Relaxed structures: amorphous Sn52Zn25Al13W10 oxide

A learned potential made each cell by melting and quenching, and DFT then relaxed it at 0 K.

A cell of the glass, with its volume free (Al4O65Sn19W4Zn9), relaxed in r2SCAN+rVV10:
101
Lattice="10.8253 0 0 0 10.8253 0 0 0 10.8253" pbc="T T T"
Zn 0.493 4.969 0.041
O 4.427 0.81 0.2
Zn 6.451 4.666 0.24
O 3.433 7.259 0.365
Zn 9.605 2.218 0.461
O 3.416 3.484 0.504
Zn 6.484 1.664 0.614
O 9.922 6.266 0.735
O 6.422 7.076 0.742
W 2.344 8.592 0.891
O 8.675 8.572 0.893
W 3.162 1.808 0.952
O 0.838 9.963 1.023
Sn 6.772 9.25 1.249
O 8.01 2.73 1.438
O 0.972 4.176 1.729
O 6.995 0.289 1.817
O 1.182 7.584 1.805
O 3.41 9.464 2.03
O 5.75 4.713 2.096
O 9.981 1.14 2.242
Sn 9.971 7.346 2.424
O 2.125 1.2 2.508
O 4.385 2.089 2.512
Sn 6.061 6.56 2.73
Sn 0.599 10.779 2.918
O 5.959 8.582 2.952
Sn 8.179 1.583 3.087
O 3.21 4.542 3.186
Al 4.995 3.547 3.265
O 4.017 6.94 3.331
O 8.164 6.858 3.347
W 1.378 4.618 3.408
O 10.29 9.069 3.469
O 0.116 5.974 3.589
Zn 3.536 1.009 3.926
O 6.554 2.76 3.861
Sn 4.059 8.875 3.971
O 0.808 3.18 4.269
O 8.062 10.633 4.272
O 2.293 9.912 4.367
O 4.952 10.59 4.511
O 6.054 5.825 4.669
O 8.873 2.308 4.886
O 0.226 0.37 4.968
O 4.448 3.681 5.073
Sn 3.971 5.783 5.084
O 2.008 5.347 5.343
Sn 9.587 9.695 5.312
Sn 7.861 6.659 5.404
Zn 10.229 3.445 5.554
O 6.918 8.516 5.644
Sn 7.269 3.286 5.68
O 8.548 4.828 5.71
O 4.126 7.836 5.734
Sn 6.586 10.562 5.66
O 2.833 1.326 5.764
O 9.44 7.745 6.116
O 6.325 1.587 6.341
W 1.697 10.669 6.304
O 0.386 9.29 6.487
Sn 4.07 2.584 6.768
O 8.504 10.498 6.88
O 2.852 9.556 7.077
O 5.809 3.734 7.248
O 10.782 4.259 7.188
O 3.763 5.909 7.168
O 6.933 6.409 7.267
Al 3.247 7.766 7.321
Sn 1.736 5.167 7.448
O 5.721 10.072 7.449
O 1.523 7.221 7.458
Al 10.675 7.863 7.571
Sn 6.284 8.225 7.582
O 8.255 2.962 7.714
O 1.159 0.609 7.862
O 2.834 3.549 7.94
Zn 5.495 5.395 8.086
O 4.596 1.471 8.354
Sn 6.526 2.166 8.47
Sn 9.289 4.484 8.557
O 9.861 6.539 8.595
O 4.557 7.884 8.598
O 10.386 9.129 8.945
Sn 8.688 10.319 8.859
O 7.702 8.514 9.058
Zn 4.921 10.563 9.294
O 7.099 0.523 9.505
O 1.716 5.41 9.478
Zn 3.391 4.563 9.777
O 7.826 5.355 9.76
Sn 0.812 10.678 9.817
O 5.029 5.609 9.904
O 9.835 0.696 9.965
O 2.348 9.366 9.976
O 10.163 3.614 10.083
O 6.126 3.017 10.179
Sn 8.69 7.108 10.217
Al 4.977 7.368 10.346
O 5.439 9.159 10.589
O 1.767 1.422 10.657

A cell of the glass, with its volume free (Al6O65Sn19W3Zn9), relaxed in r2SCAN+rVV10:
102
Lattice="10.9072 0 0 0 10.9072 0 0 0 10.9072" pbc="T T T"
O 4.991 4.236 0.042
Al 8.172 2.373 0.051
O 5.691 9.835 0.342
O 0.337 9.589 0.559
O 9.816 1.999 0.682
Al 7.349 10.496 0.799
Sn 6.608 7.521 0.914
O 2.016 3.171 0.992
Sn 1.594 8.016 0.985
Sn 3.338 4.582 1.063
Al 6.371 4.235 1.254
Zn 2.467 1.297 1.372
Zn 0.063 3.438 1.446
Sn 10.125 0.147 1.466
O 7.183 5.788 1.666
O 4.795 7.661 1.794
O 7.554 3.059 1.882
O 2.476 6.266 1.876
O 4.278 0.778 1.957
O 7.472 8.995 1.963
Sn 4.461 9.637 2.002
O 8.055 0.519 2.218
O 2.52 9.314 2.241
O 0.845 0.873 2.385
O 4.847 4.544 2.426
O 0.389 7.635 2.709
O 0.448 4.464 3.147
O 9.808 9.894 3.213
Zn 4.607 6.255 3.317
Zn 7.561 5.769 3.523
O 5.603 10.215 3.585
Sn 7.907 2.27 3.68
Sn 1.444 6.175 3.674
Sn 7.758 10.017 3.726
O 2.727 1.944 3.773
O 10.008 2.313 3.794
Sn 4.64 1.162 3.95
O 6.248 7.117 3.943
Sn 0.576 9.157 4.039
Al 0.883 1.575 4.071
O 5.949 2.591 4.178
O 8.247 4.299 4.465
O 3.17 5.496 4.53
Zn 2.862 3.586 4.688
O 2.136 7.989 4.677
O 7.817 0.689 4.924
O 0.872 0.018 5
Sn 10.323 4.006 5.01
O 0.145 5.992 5.184
O 7.507 8.97 5.388
O 0.975 2.829 5.489
O 8.181 6.623 5.82
W 6.387 7.589 5.811
O 4.733 8.522 5.767
O 4.378 0.679 5.854
O 10.619 8.694 5.891
O 5.893 5.705 6.016
O 8.822 2.633 6.243
Al 3.02 8.204 6.173
O 3.49 3.402 6.503
Sn 7.676 4.668 6.547
Zn 4.012 5.256 6.595
Sn 10.026 6.902 6.724
O 9.679 4.823 6.853
Zn 5.242 10.215 6.862
Sn 0.43 10.356 6.943
Zn 4.904 2.159 6.957
O 2.301 9.478 7.072
O 9.49 0.126 7.249
Zn 1.903 2.573 7.312
O 6.62 3.121 7.325
W 8.225 1.384 7.426
O 3.214 6.948 7.36
O 6.712 0.402 7.603
O 6.459 7.896 7.626
O 1.506 0.835 7.995
O 0.475 6.411 8.175
O 9.072 7.793 8.297
O 7.38 5.426 8.419
O 4.536 5.133 8.481
O 1.283 3.867 8.608
O 4.432 10.153 8.632
O 0.413 9.497 8.822
Al 7.43 7.121 8.928
O 4.85 2.233 8.987
O 8.549 2.019 9.054
Sn 5.977 3.982 9.146
Sn 2.404 10.144 9.06
Sn 3.942 6.882 9.228
W 0.821 5.286 9.546
Sn 5.059 0.568 10.028
O 5.777 7.07 10.014
Sn 9.936 8.624 10.038
O 2.876 8.369 10.186
O 2.548 5.653 10.266
O 8.137 7.648 10.514
O 3.078 0.373 10.598
O 7.344 3.865 10.567
O 10.566 4.58 10.678
O 0.29 7.11 10.658
O 8.893 10.249 10.837
O 6.835 1.11 10.86

A cell of the glass, with its volume free (Al4O63Sn18W4Zn9), relaxed in r2SCAN+rVV10:
98
Lattice="10.5934 0 0 0 10.5934 0 0 0 10.5934" pbc="T T T"
O 8.237 1.826 0.281
O 0.617 8.766 0.354
Sn 5.248 1.033 0.639
O 1.635 5.63 0.679
O 9.694 6.842 0.785
O 6.105 7.757 0.793
Al 0.821 10.507 0.808
O 9.848 4.227 0.861
Sn 3.435 4.392 1.122
Al 7.185 9.04 1.12
Zn 8.244 5.501 1.373
Zn 4.253 7.712 1.427
O 6.857 0.155 1.476
O 4.469 2.673 1.616
O 9.658 10.454 1.732
Sn 0.868 7.296 1.793
O 4.233 0.114 2.079
W 8.482 1.326 2.123
O 2.103 3.241 2.151
O 4.123 5.807 2.231
O 1.568 0.31 2.408
O 10.034 2.166 2.532
Sn 0.286 3.955 2.55
O 2.587 8.04 2.472
O 7.808 8.472 2.72
Sn 3.089 1.556 2.797
O 7.542 2.759 2.812
O 7.035 5.861 2.912
O 1.061 5.747 3.263
O 5.211 8.045 3.515
O 10.534 7.978 3.517
O 9.319 4.842 3.567
Zn 9.392 9.481 3.559
Zn 3.075 6.303 3.74
Zn 2.259 9.464 3.715
O 8.114 0.385 3.781
W 6.905 7.331 3.879
O 0.804 3.231 4.494
Sn 7.963 3.744 4.578
O 3.073 2.057 4.816
Sn 10.214 6.347 4.804
O 6.075 3.851 4.875
O 3.463 4.69 4.909
O 3.784 10.209 4.861
O 8.343 7.165 5.028
O 2.921 7.508 5.289
O 1.201 9.865 5.275
O 5.792 6.665 5.499
Sn 4.663 8.532 5.471
O 6.637 9.158 5.485
W 2.091 3.662 5.632
O 8.604 2.202 5.673
Sn 7.489 0.44 5.759
O 1.226 5.347 5.897
O 9.242 9.852 5.851
Al 3.927 0.964 5.986
O 9.076 4.952 6.12
O 5.66 1.22 6.26
Sn 5.195 4.875 6.269
O 0.173 7.595 6.388
W 0.214 9.587 6.716
O 3.789 3.434 7.017
Sn 2.047 6.919 7.034
Zn 9.769 2.989 7.119
O 1.262 3.023 7.204
O 0.468 0.677 7.429
O 4.701 8.907 7.439
O 3.896 6.006 7.461
Zn 6.685 8.725 7.589
O 3.307 0.773 7.675
O 6.715 4.404 7.695
Sn 8.27 5.788 7.817
O 1.9 8.762 7.837
O 7.403 10.473 7.828
Zn 5.636 0.944 8.205
O 8.498 2.034 8.313
O 6.913 7.079 8.377
O 9.91 9.323 8.509
O 1.544 5.606 8.557
O 9.384 4.28 8.734
Sn 3.212 4.476 8.651
Sn 1.735 1.441 8.83
O 9.729 6.795 8.875
Sn 3.507 9.316 9.061
Sn 8.883 0.344 9.291
Sn 7.496 3.325 9.507
O 5.786 2.269 9.662
O 5.159 10.319 9.718
O 2.323 3.112 9.817
Zn 5.682 6.573 9.898
Sn 0.062 5.321 9.97
Al 9.742 8.211 9.976
O 0.099 0.995 10.094
O 4.471 4.903 10.085
O 3.764 7.653 10.054
O 2.412 0.082 10.198
O 7.261 5.073 10.381
O 8.322 9.238 10.376

A cell of the glass, with its volume free (Al4O65Sn19W4Zn9), relaxed in r2SCAN+rVV10:
101
Lattice="10.815 0 0 0 10.815 0 0 0 10.815" pbc="T T T"
O 8.214 2.069 0.02
O 3.388 2.034 0.121
Sn 1.383 9.96 0.378
O 7.899 5.45 0.508
O 10.726 5.795 0.513
O 0.542 1.162 0.586
O 3.175 6.012 0.704
Sn 3.734 3.95 0.762
Sn 6.697 7.107 0.807
O 5.192 8.454 0.769
O 5.738 3.723 0.906
O 8.86 10.57 0.973
O 5.892 0.277 1.271
Sn 1.356 6.838 1.252
O 3.177 10.261 1.284
O 0.261 8.66 1.519
Sn 7.652 1.133 1.877
O 7.94 7.922 2.169
Al 0.178 1.562 2.299
O 5.794 6.152 2.332
Zn 5.028 9.622 2.252
Sn 9.379 9.298 2.535
O 9.391 2.261 2.631
O 3.393 4.202 2.728
Sn 6.496 4.286 2.664
O 1.415 2.634 2.839
O 6.55 2.281 3.071
O 1.378 6.384 3.136
O 0.07 10.766 3.091
O 8.306 4.788 3.418
O 8.083 10.621 3.49
O 3.83 7.989 3.601
Zn 4.321 6.077 3.723
Zn 8.22 6.724 3.732
W 1.948 4.034 4.037
O 9.811 7.898 3.954
O 5.042 10.337 4.063
O 0.188 4.448 4.262
O 2.592 0.195 4.402
Sn 9.344 3.294 4.429
O 5.64 4.736 4.445
Al 0.583 7.306 4.424
Zn 5.962 1.252 4.614
W 3.519 9.441 4.635
O 1.568 8.78 4.722
O 2.848 5.344 4.888
O 6.719 7.715 4.932
Sn 0.665 10.641 5.024
O 10.309 1.565 5.302
Zn 8.441 0.088 5.421
O 7.742 2.676 5.417
O 2.146 2.819 5.459
O 5.125 2.526 5.993
O 0.346 6.644 6.043
Sn 6.537 4.12 6.097
O 8.097 5.581 6.087
O 9.935 9.865 6.08
O 6.733 0.265 6.209
O 3.769 9.187 6.389
O 9.977 3.751 6.527
W 6.949 7.308 6.629
Al 3.433 2.554 6.704
O 1.391 0.539 6.815
Sn 0.37 2.288 7.076
O 5.845 5.836 7.104
O 8.665 7.742 7.131
O 3.569 4.286 7.185
Sn 9.831 5.652 7.217
Zn 1.619 7.092 7.438
O 4.01 1.024 7.54
Sn 6.024 1.367 7.65
O 6.215 8.547 7.658
O 1.331 8.936 7.669
Sn 2.798 10.247 7.92
Sn 10.105 9.115 7.969
O 2.124 2.644 8.149
O 6.62 3.292 8.103
O 0.883 5.006 8.053
O 8.604 10.505 8.515
W 2.565 4.616 8.664
O 2.998 6.482 8.656
O 10.463 7.21 8.692
Zn 5.791 4.975 8.902
O 8.762 5.094 8.873
O 10.702 1.949 9.028
Zn 7.028 9.464 9.198
O 4.073 9.405 9.312
O 6.043 0.424 9.406
O 2.224 0.321 9.647
O 4.178 4.241 9.613
O 10.685 9.867 9.813
O 5.64 6.556 9.928
Al 1.65 2.034 9.994
Sn 9.504 0.685 10.075
Zn 7.911 3.818 10.196
Sn 9.306 6.507 10.222
Sn 3.929 7.548 10.22
O 7.972 8.031 10.213
O 1.826 3.844 10.309
O 2.043 8.122 10.639
Sn 4.411 0.302 10.693

A cell of the glass, with its volume free (Al6O65Sn19W3Zn9), relaxed in r2SCAN+rVV10:
102
Lattice="10.787 0 0 0 10.787 0 0 0 10.787" pbc="T T T"
O 8.799 1.677 0.015
Sn 6.843 2.249 0.057
O 1.267 9.493 0.133
O 6.223 0.301 0.212
O 6.758 4.205 0.373
O 9.88 7.942 0.395
Sn 10.118 9.93 0.386
O 6.733 8.06 0.625
O 10.009 3.813 1.177
Sn 5.126 4.996 1.157
Al 6.816 9.745 1.209
O 2.914 0.476 1.457
O 8.587 6.034 1.504
Sn 2.84 9.216 1.472
O 8.519 10.196 1.486
O 1.657 2.933 1.585
O 4.584 3.101 1.619
O 1.681 7.438 1.57
O 0.036 0.555 1.797
O 7.226 1.995 2.136
Sn 9.011 1.217 2.391
Al 3.045 3.496 2.43
O 3.273 5.201 2.393
W 9.343 4.806 2.53
O 5.901 5.983 2.689
O 3.962 7.986 2.672
O 6.341 9.54 2.843
Al 2.659 6.743 2.859
Sn 1.663 1.1 2.974
Zn 5.654 2.402 3.127
O 1.813 9.804 3.368
O 10.579 5.596 3.539
O 9.972 2.652 3.555
O 7.968 4.197 3.583
Sn 5.821 7.859 3.61
O 2.976 2.438 3.846
O 5.109 0.735 3.875
O 9.254 0.124 4.177
O 7.598 7.009 4.295
Zn 0.006 9.603 4.38
O 5.211 3.727 4.532
Sn 6.57 5.221 4.538
O 2.293 7.159 4.537
Zn 2.876 8.959 4.9
O 0.935 0.904 4.951
O 1.839 4.509 5.02
O 4.948 9.021 5.116
O 5.144 6.471 5.248
Sn 9.827 1.671 5.345
O 10.597 7.921 5.25
W 5.236 0.037 5.457
Sn 0.833 6.152 5.5
Sn 3.501 3.67 5.652
Zn 8.788 7.515 5.702
O 3.37 10.673 5.904
O 7.004 10.78 5.916
O 8.359 2.736 6.3
O 5.111 1.807 6.391
O 7.023 5.078 6.578
O 9.857 5.787 6.644
O 7.116 8.004 6.835
Sn 1.872 0.733 6.947
O 9.188 9.551 6.873
O 2.619 2.565 7.071
O 10.651 1.313 7.18
Sn 5.676 6.508 7.249
O 1.339 9.588 7.185
O 4.25 4.736 7.426
Sn 6.691 2.032 7.518
O 1.439 5.919 7.506
Sn 8.64 4.456 7.63
W 7.476 9.606 7.716
O 4.074 7.468 7.938
Al 10.568 9.312 7.95
O 5.695 10.093 7.944
O 7.973 0.7 8.267
Al 10.703 6.126 8.474
O 10.25 3.656 8.629
Zn 2.799 8.997 8.565
Zn 3.743 2.872 8.664
O 2.925 0.271 8.77
O 7.575 3.24 8.805
Sn 3.007 5.871 8.839
O 10.695 7.838 8.788
Sn 9.741 1.699 9.003
O 8.981 5.881 9.051
O 6.448 6.672 9.135
O 5.376 2.01 9.202
O 7.986 8.961 9.288
O 10.243 10.496 9.273
Zn 4.829 0.044 9.635
O 2.622 4.036 9.693
O 2.3 7.529 9.687
O 0.738 1.896 9.986
O 0.577 5.708 10.198
Zn 5.128 7.722 10.185
Sn 8.123 7.054 10.393
Zn 2.05 0.634 10.487
O 4.246 6.012 10.548
Sn 0.837 3.76 10.652
Al 0.843 7.48 10.696
O 4.129 9.277 10.688

A cell of the glass, with its volume free (Al4O65Sn19W4Zn9), relaxed in r2SCAN+rVV10:
101
Lattice="10.8543 0 0 0 10.8543 0 0 0 10.8543" pbc="T T T"
Sn 4.151 7.878 0.279
Sn 5.127 0.467 0.486
O 8.523 1.727 0.608
O 6.197 7.731 0.643
Sn 9.796 3.334 0.655
W 0.914 6.572 0.722
Al 10.703 9.706 0.745
O 6.922 10.362 0.942
O 5.978 2.226 1.037
Sn 2.53 3.006 1.072
O 0.828 8.304 1.342
O 6.102 5.064 1.43
Al 8.51 0.218 1.603
O 9.093 8.891 1.677
O 10.332 0.309 1.798
O 0.636 3.291 1.77
O 1.954 5.659 1.849
O 10.301 6.144 1.985
Al 5.707 3.53 2.203
O 4.025 7.445 2.159
O 3.931 3.75 2.272
O 4.59 10.707 2.333
O 2.283 1.501 2.411
O 8.986 3.666 2.446
Zn 6.061 7.218 2.625
Zn 3.767 5.647 2.811
Sn 9.466 7.536 3.149
O 7.864 6.4 3.226
Zn 6.242 10.204 3.159
O 7.967 0.178 3.336
Sn 0.42 1.142 3.3
Sn 10.363 4.526 3.528
O 1.504 10.265 3.577
Sn 3.278 0.325 3.754
O 6.395 3.425 3.877
O 6.303 8.585 4.001
O 5.211 5.914 4.138
O 4.724 1.585 4.418
O 0.313 2.848 4.373
O 0.092 6.326 4.42
O 9.601 8.804 4.605
Sn 7.137 5.248 4.694
Al 8.703 10.38 4.826
O 10.215 0.432 4.878
Zn 0.504 9.654 5.147
O 9.104 4.745 5.211
O 3.754 9.855 5.18
O 2.206 1.389 5.348
Zn 5.276 7.621 5.26
W 5.777 2.44 5.63
O 1.231 4.352 6.002
O 7.014 1.293 6.119
O 6.863 6.699 6.144
W 1.197 2.54 6.287
O 6.486 4.059 6.256
O 7.894 9.851 6.319
Sn 10.635 5.716 6.371
O 1.606 8.907 6.432
O 4.092 7.656 6.805
Zn 7.947 8.035 7.02
W 3.485 9.547 6.964
O 4.718 2.322 7.091
O 10.718 1.848 7.195
O 9.713 7.236 7.412
O 5.192 10.016 7.424
Zn 5.969 5.492 7.48
O 4.08 4.918 7.729
O 1.32 6.47 7.692
O 2.769 0.104 7.828
O 10.356 10.006 7.848
O 2.182 2.79 7.871
Sn 7.007 10.757 7.888
O 10.197 4.634 8.05
Sn 0.607 8.404 8.179
Sn 3.219 6.597 8.343
O 8.327 1.313 8.645
O 7.385 5.965 8.676
O 2.693 8.588 8.654
Sn 3.953 3.182 8.843
O 7.393 8.996 8.839
Sn 10.211 0.62 9.143
Zn 0.859 3.848 9.079
Sn 9.379 6.001 9.256
O 5.941 0.904 9.459
O 5.78 3.769 9.534
O 4.827 6.643 9.667
Zn 2.615 10.774 9.754
O 10.717 7.544 9.893
O 10.826 2.342 10.013
Sn 7.199 2.398 10.083
O 2.608 4.049 10.166
O 8.31 4.12 10.331
O 0.848 10.441 10.277
O 3.515 1.65 10.544
Sn 6.58 5.707 10.511
O 2.409 6.875 10.454
O 0.011 5.114 10.616
O 4.087 9.772 10.599
O 9.258 10.209 10.569
O 8.389 6.778 10.835
Sn 7.821 8.746 10.788
